Relaxed structures from a DFT study of Zn on Al's site near the interface of amorphous Al2O3 on amorphous InGaZn4O7

They can include metastable forms and reference structures, such as a clean host or a free molecule. Learned potentials proposed many of the starting structures, and made any amorphous part.

A periodic cell (Al103Ga22In22O310Zn89, charge -1), relaxed in HSE06:
546
Lattice="11 11 0 -11 11 0 0 0 25.5228" pbc="T T T"
Zn 3.56 4.382 0.029
Al 3.614 12.345 0.042
Zn 3.559 15.407 0.019
Zn 0.551 1.384 0.157
O -2.446 7.761 0.164
Zn 0.545 12.317 0.183
O -5.477 14.904 0.167
O 5.513 14.897 0.166
O -2.516 18.71 0.188
Al -0.324 4.603 0.336
Zn -5.986 8.641 0.306
Al -0.316 15.547 0.341
Zn 2.234 6.963 0.356
Zn -0.493 7.912 0.41
Zn 5.07 8.626 0.396
Zn 2.225 18.025 0.382
O -3.998 9.738 0.548
Ga -4.38 11.497 0.469
Ga 6.633 11.484 0.513
O 6.95 9.708 0.614
Zn -0.56 18.738 0.625
In -3.447 5.835 0.653
O -7.867 8.872 0.704
In -3.469 16.782 0.661
O 3.184 8.829 0.782
O 2.978 5.596 1.424
O -5.019 7.222 1.384
O 5.982 7.173 1.437
Zn -2.395 13.271 1.417
Zn 8.605 13.3 1.408
O 2.994 16.624 1.407
O -7.069 12.831 1.649
O 3.956 12.854 1.701
O -0.577 1.553 1.802
O -0.576 12.536 1.83
O -3.239 3.979 2.057
O -0.154 4.48 2.121
O 0.852 7.595 2.099
In 7.719 8.41 2.13
In -3.282 8.462 2.084
O -4.162 12.348 2.086
O 6.864 12.359 2.112
O -3.239 14.954 2.071
O -0.137 15.437 2.127
O 0.876 18.528 2.197
In -5.296 14.182 2.252
In 5.71 14.196 2.26
Zn 4.432 6.507 2.389
Zn 4.456 17.526 2.363
Zn -8.635 8.899 2.535
O -2.339 17.554 2.536
Zn 1.349 5.696 2.573
O -2.385 6.591 2.55
Zn 2.347 8.891 2.618
Zn 1.38 16.645 2.574
Zn 10.684 10.843 2.679
Zn -0.279 10.881 2.8
O -1.481 9.359 2.935
O -1.473 20.316 2.948
O -9.341 10.676 3.016
O 1.68 10.679 3.048
Ga -7.957 11.958 3.018
Ga 3.055 11.953 3.057
Zn 0.313 2.773 3.152
Zn 0.328 13.766 3.171
O -6.137 15.861 3.307
O 4.86 15.876 3.303
Zn -0.531 7.698 3.534
In -2.068 4.826 3.626
O -7.221 7.921 3.603
O 3.785 7.91 3.627
O -4.062 9.581 3.622
O 6.956 9.572 3.644
In -2.059 15.806 3.636
Zn -0.489 18.695 3.615
O 2.168 2.438 3.78
O -6.63 11.015 3.841
Zn -4.718 11.631 3.841
O 2.179 13.44 3.805
O 4.406 11.009 3.851
Zn 6.311 11.644 3.861
O 1.956 5.451 4.444
Zn -5.725 8.929 4.427
Zn 5.279 8.941 4.439
O -5.477 13.534 4.351
O 5.543 13.543 4.363
O 1.961 16.455 4.462
In 3.437 3.842 4.633
Ga -2.377 10.005 4.576
Ga 8.647 10.004 4.584
In 3.437 14.855 4.645
O -0.8 3.39 4.684
O 10.263 11.169 4.727
O -0.789 14.386 4.706
Zn -5.249 5.711 4.825
O -0.735 11.15 4.785
Zn -5.239 16.702 4.831
O 0.911 8.369 4.863
O 0.916 19.405 4.932
O -1.042 6.295 5.011
Zn -9.962 10.366 5.048
O -1.05 17.295 5.036
Zn 2.595 7.305 5.08
Zn 2.599 18.327 5.069
Zn 0.997 10.311 5.229
O -3.424 5.016 5.276
O -3.34 11.425 5.335
O -3.421 15.998 5.279
O 7.673 11.413 5.36
O -4.668 7.362 5.554
O 6.356 7.354 5.556
In 0.381 4.82 5.73
Zn -6.778 11.446 5.732
Zn 4.261 11.465 5.737
O -2.086 8.617 5.75
In 0.386 15.835 5.75
O -2.066 19.628 5.777
Ga -2.891 6.859 5.895
Zn -1.583 12.544 5.926
Zn 9.417 12.534 5.921
Ga -2.866 17.855 5.906
O 4.634 4.632 6.083
O 4.645 15.635 6.088
O -5.91 9.738 6.181
O 5.092 9.733 6.203
O -8.639 11.185 6.206
O 2.408 11.222 6.212
In -4.564 14.205 6.176
In 6.447 14.221 6.184
In -0.277 7.925 6.591
In -0.262 18.964 6.647
O 1.794 3.565 6.671
O 1.809 14.587 6.68
O 3.244 7.724 6.846
Zn -4.378 10.813 6.896
Zn 6.636 10.798 6.917
O 3.24 18.723 6.852
Zn 1.505 1.641 7.044
O -5.657 12.454 7.005
O 5.377 12.454 7.024
Zn 1.525 12.666 7.038
O -2.824 13.437 7.142
O 8.191 13.458 7.14
Zn -5.699 8.133 7.224
Zn 5.323 8.117 7.224
O 0.558 6.153 7.41
O 0.557 17.16 7.432
O 0.728 9.47 7.463
Zn -8.278 9.574 7.468
Zn 2.767 9.581 7.455
O -0.313 1.449 7.602
O -0.297 12.474 7.592
O -2.26 6.921 7.715
O -2.265 17.918 7.734
O 0.744 20.38 7.676
Zn 4.69 5.112 7.971
Zn 4.688 16.128 7.971
Zn 2.323 6.779 8.231
O -4.738 15.043 8.182
O 6.258 15.049 8.191
Zn 2.314 17.806 8.258
O -4.234 9.669 8.442
Zn -1.299 2.856 8.548
Ga 1.972 3.825 8.524
O -5.39 6.767 8.534
O 5.61 6.754 8.537
O 6.773 9.659 8.465
Zn -1.293 13.86 8.543
Ga 1.98 14.841 8.534
Zn 0.045 10.832 8.64
Zn -6.765 12.178 8.581
Zn 4.243 12.184 8.584
Zn 0.036 21.838 8.688
Zn -3.687 5.634 8.838
Zn -3.999 13.372 8.804
Zn 6.997 13.373 8.803
Zn -3.68 16.631 8.832
O -7.171 10.296 8.917
O 3.838 10.303 8.92
O -8.447 13.111 8.897
O 2.564 13.123 8.895
Zn -0.745 5.72 8.957
Zn -0.735 16.726 8.98
O 3.115 5.117 9.105
In -2.681 8.525 9.126
In 8.335 8.523 9.145
O 3.123 16.128 9.116
O -2.207 4.474 9.345
O -2.198 15.472 9.337
O 0.398 4.007 9.418
O 0.408 15.01 9.433
O -1.485 10.124 9.686
O 9.496 10.134 9.73
O 2.366 7.744 9.844
O -5.309 12.409 9.927
O 5.69 12.411 9.938
O 2.404 18.715 9.905
Zn -5.291 10.25 10.091
Zn 5.713 10.251 10.105
O -2.428 13.047 10.073
O 8.559 13.051 10.082
O 1.18 10.966 10.247
O -0.529 7.117 10.271
O -9.821 10.979 10.291
O -0.527 18.127 10.296
O -3.45 7.1 10.407
Zn -5.466 7.283 10.399
Zn 5.543 7.284 10.397
O -3.446 18.101 10.423
In -8.144 9.618 10.696
In 2.857 9.614 10.689
Ga -2.418 11.375 10.812
Ga 8.562 11.386 10.844
In -8.842 12.698 11
In 2.152 12.691 10.977
Ga -2.572 3.682 11.114
Ga 1.11 7.262 11.062
Ga -2.561 14.683 11.107
Ga 1.109 18.272 11.097
Zn 3.483 5.108 11.238
O 4.771 8.847 11.238
O -6.221 8.855 11.24
Zn 3.482 16.114 11.238
O -4.38 14.899 11.343
Zn 0.415 4.408 11.385
Zn -0.209 9.96 11.389
O -3.804 10.385 11.356
O 7.171 10.41 11.402
Ga -5.581 13.477 11.391
Ga 5.409 13.479 11.4
O 6.611 14.899 11.362
Zn 0.416 15.405 11.397
Zn -0.213 20.985 11.431
O -7.282 14.187 11.478
O 3.708 14.185 11.483
Zn -2.004 6.959 11.725
Zn -1.999 17.981 11.748
O -1.394 4.933 11.85
O -7.492 11.32 11.818
O 3.491 11.317 11.816
O -1.393 15.94 11.846
O -6.038 6.15 11.949
O 4.96 6.15 11.941
O 1.725 5.773 12.045
O 1.217 8.814 12.036
O 1.719 16.767 12.066
O 1.212 19.829 12.065
O 0.742 2.675 12.165
O -1.19 11.427 12.158
O 9.796 11.452 12.18
O 0.738 13.656 12.153
O -1.568 8.657 12.635
O -1.567 19.678 12.676
Zn -4.519 5.302 12.792
Zn -4.508 16.312 12.766
O -2.537 2.64 12.9
O -2.517 13.64 12.878
Zn -6.241 7.865 12.98
Zn 4.751 7.859 12.981
Zn -3.228 9.592 13.018
Zn 7.765 9.599 13.048
Ga -0.798 1.995 13.14
O -5.347 12.643 13.125
O 5.633 12.641 13.14
Ga -0.797 12.969 13.115
Al -6.858 11.546 13.418
Al 4.122 11.54 13.417
O -2.989 6.251 13.616
O -2.983 17.261 13.612
Zn 0.042 8.586 13.69
Zn 0.054 19.613 13.728
Zn -1.325 5.29 13.804
Zn -1.328 16.288 13.8
O 3.026 7.548 13.878
O 3.021 18.543 13.866
Al 2.029 6.084 14.043
Al 2.023 17.075 14.035
O 6.355 8.343 14.106
O -4.631 8.355 14.094
Ga -3.862 13.436 14.111
Ga 7.125 13.417 14.131
Zn 1.572 13.706 14.149
Zn 4.322 14.249 14.102
Zn -6.664 14.272 14.087
Zn 1.583 2.695 14.17
O 2.747 4.445 14.229
O 0.24 6.674 14.225
O 2.745 15.431 14.229
O 0.234 17.691 14.226
O -6.743 10 14.341
O 4.241 9.999 14.341
O -7.789 12.682 14.269
O 3.185 12.663 14.28
O -4.779 15.089 14.316
O 6.199 15.067 14.348
O 0.228 1.228 14.398
O -0.471 3.728 14.404
O 0.199 12.26 14.426
O -0.436 14.753 14.397
O -3.743 10.665 14.587
O 7.222 10.651 14.631
O 1.26 9.643 14.828
Al -8.104 8.924 14.94
Al 2.872 8.931 14.947
O 1.281 20.653 14.905
Al -3.421 7.336 14.978
Al -3.43 18.325 14.982
Al -5.165 9.799 15.255
Al 5.797 9.773 15.264
Al -10.629 11.032 15.596
Al 0.39 11.009 15.558
O -1.933 7.825 15.839
O -3.16 12.912 15.753
O 7.805 12.883 15.791
O -1.26 10.42 15.94
O -1.974 18.829 15.875
O 4.354 5.705 16.01
O 1.839 6.034 15.984
O 9.722 10.406 15.97
Al -2.837 11.204 15.968
Al 8.137 11.173 16.01
Al -5.087 15.783 16.049
O 4.343 16.678 16.012
O 1.821 16.992 15.973
Al 0.197 17.701 16.044
Al -0.222 3.797 16.118
Al 2.985 4.449 16.148
Al 0.203 6.733 16.051
O -6.343 14.276 16.13
Al -0.221 14.783 16.115
Al 5.903 15.793 16.057
O -4.218 6.404 16.208
O 4.599 14.239 16.166
Al 2.966 15.437 16.151
O -4.203 17.393 16.228
O 1.504 3.296 16.253
O 1.509 14.256 16.266
O -5.591 11.189 16.525
O -0.872 5.443 16.591
O -7.761 8.348 16.558
O 3.193 8.434 16.592
O 5.338 11.169 16.571
O -0.88 16.423 16.589
O -4.558 8.926 16.686
O 6.344 8.9 16.706
O -3.55 15.184 16.941
O -3.599 4.187 16.974
Al -1.259 8.975 16.965
Al -1.259 19.955 16.997
O 0.347 8.21 17.061
O 0.925 11.547 17.061
O -10.228 11.684 17.09
Al -6.112 12.804 17.099
Al 4.852 12.787 17.125
O 0.335 19.167 17.05
O -1.176 2.947 17.251
O -1.124 13.887 17.258
Al 3.517 6.497 17.408
Al 3.53 17.482 17.417
Al 1.668 2.04 17.539
Al 1.63 13.006 17.544
Al -3.013 13.559 17.521
Al 7.97 13.57 17.522
Al -2.414 5.359 17.557
Al -2.424 16.382 17.553
O -3.192 11.044 17.712
O 7.743 10.962 17.747
Al 1.951 19.614 17.744
Al -4.572 7.467 17.778
Al 6.421 7.453 17.791
Al 1.934 8.665 17.831
O -7.674 12.644 17.828
O 3.074 4.741 17.932
O 3.071 15.729 17.937
Al 6.075 10.236 17.988
Al -4.852 10.275 17.973
O 3.298 12.535 17.951
O 6.184 13.349 18.21
O -4.79 13.415 18.179
O -5.963 6.551 18.433
O 5.028 6.558 18.438
O -3.208 6.599 18.546
O 2.429 7.209 18.623
O -8.898 10.06 18.626
O -3.208 17.611 18.568
O 2.413 18.199 18.621
O -1.492 9.444 18.666
O -1.461 20.434 18.707
O 2.231 10.043 18.844
O 1.099 2.965 18.934
O 1.108 13.95 18.935
O -5.019 8.814 19.042
Al -0.797 3.078 19.095
O -1.829 4.583 19.116
O 5.982 8.815 19.085
O -2.19 12.926 19.102
O 8.797 12.891 19.065
Al -0.786 14.097 19.112
O -1.809 15.604 19.109
Al 8.919 11.133 19.247
Al -2.019 11.164 19.233
O 5.103 11.134 19.34
O -5.676 11.221 19.274
Al 3.344 11.345 19.26
Zn -7.583 11.392 19.309
Al 2.519 4.189 19.488
Al 2.52 15.199 19.501
Al -5.247 14.09 19.723
Al 5.749 14.098 19.727
O -4.544 4.695 20.056
O 1.137 5.308 20.065
Al -2.826 5.641 20.149
Al -5.805 5.936 20.08
Al 5.196 5.925 20.076
O 0.738 8.416 20.142
Al -0.988 8.52 20.065
Al -9.87 10.226 20.061
O -7.045 14.112 20.115
O 3.954 14.098 20.106
O -4.537 15.695 20.059
O 1.143 16.311 20.07
Al -2.81 16.649 20.161
Al -0.978 19.547 20.156
Al 2.031 6.961 20.328
O 10.627 11.243 20.293
O -0.299 11.265 20.266
Al 2.046 17.989 20.342
O 0.752 19.485 20.256
Al 1.197 10.145 20.426
O -1.681 7.019 20.458
Al -5.935 8.648 20.547
O -1.671 18.034 20.497
O 3.572 5.585 20.63
Al 5.045 8.637 20.573
O -3.171 10.815 20.567
O 7.769 10.794 20.587
O 3.581 16.558 20.633
Al -4.825 11.361 20.835
O 2.462 11.419 20.794
O -0.486 3.033 20.931
O -8.74 11.226 20.904
Al 6.119 11.337 20.89
O -0.455 14.047 20.949
O -7.64 8.278 20.964
O 3.316 8.339 20.976
O 5.917 13.066 21.15
O -5.12 7.157 21.179
O 5.855 7.151 21.189
O -5.075 13.08 21.17
Al 0.561 4.364 21.406
Al 0.578 15.387 21.429
O -5.665 10.003 21.611
Al -0.263 1.446 21.681
O -1.447 9.191 21.657
O 5.3 9.974 21.671
Al -0.242 12.444 21.666
O -1.459 20.196 21.741
Al -6.732 13.611 21.846
Al 4.267 13.625 21.845
O 2.18 3.794 22.026
O -2.616 5.55 22.015
O 2.188 14.758 22.035
O -2.624 16.561 22.033
O 1.835 6.649 22.133
O 1.833 17.624 22.137
Al -1.96 7.297 22.185
Al -2.562 10.494 22.234
Al -1.977 18.314 22.227
Al 8.421 10.48 22.272
O 0.97 10.063 22.36
Al 3.278 5.332 22.493
O -1.74 12.139 22.541
Al 3.278 16.326 22.503
Al 2.358 11.317 22.581
O 9.234 12.124 22.553
Al -7.998 8.054 22.745
Al 2.974 8.066 22.741
Al -8.723 11.276 22.658
O -7.091 12.131 22.746
O 3.968 12.144 22.772
O -6.297 15.069 22.821
O 4.714 15.068 22.821
O 1.042 1.685 22.912
O 1.081 12.612 22.928
O -0.216 4.816 22.954
O -3.351 7.928 23
O 7.609 7.947 23.015
O -4.142 11.319 22.983
O 6.826 11.328 22.99
O -0.213 15.815 22.971
Al -5.011 7.211 23.069
Al 5.964 7.207 23.075
O -10.055 10.113 23.12
O -6.775 6.801 23.161
O 4.206 6.821 23.152
Al -2.048 4.593 23.339
O -0.556 7.487 23.273
Al -5.945 10.546 23.334
Al -2.042 15.594 23.347
Al -0.373 9.303 23.36
O -7.662 9.78 23.445
Al 5.062 10.562 23.39
O -3.442 14.385 23.397
O 7.556 14.383 23.402
O -0.617 18.463 23.367
O 3.261 9.846 23.49
Al -3.097 12.664 23.538
Al 0.825 6.353 23.645
Al 7.885 12.663 23.551
Al 1.634 3.284 23.746
Al 0.815 17.358 23.676
Al -0.479 20.261 23.678
Al 1.647 14.261 23.765
O -2.023 9.941 23.895
O 8.885 9.955 23.99
Al -4.962 15.211 23.988
Al 6.04 15.216 24.001
O 2.277 5.1 24.081
O -5.221 8.853 24.067
O 5.732 8.856 24.108
O 2.273 16.075 24.079
O -4.45 5.872 24.2
O 1.941 7.868 24.215
O -4.473 16.871 24.201
O 1.908 18.839 24.198
Al -3.306 8.891 24.538
Al 7.631 8.858 24.588
O -8 13.738 24.747
Al -9.068 9.586 24.84
O 3.011 13.732 24.767
Al 2.12 9.567 25
O -5.966 11.407 25.039
O 0.392 3.2 25.093
O -1.932 4.754 25.121
O 0.301 9.539 25.076
O 5.042 11.41 25.085
O 0.385 14.137 25.087
O -1.929 15.726 25.132
O -3 12.479 25.263
O 7.986 12.474 25.275
O 0.342 6.161 25.418
O -8.881 11.321 25.41
O 0.181 20.365 25.412
O 2.175 11.312 25.509
Al -7.414 12.316 25.507
O 0.361 17.107 25.46
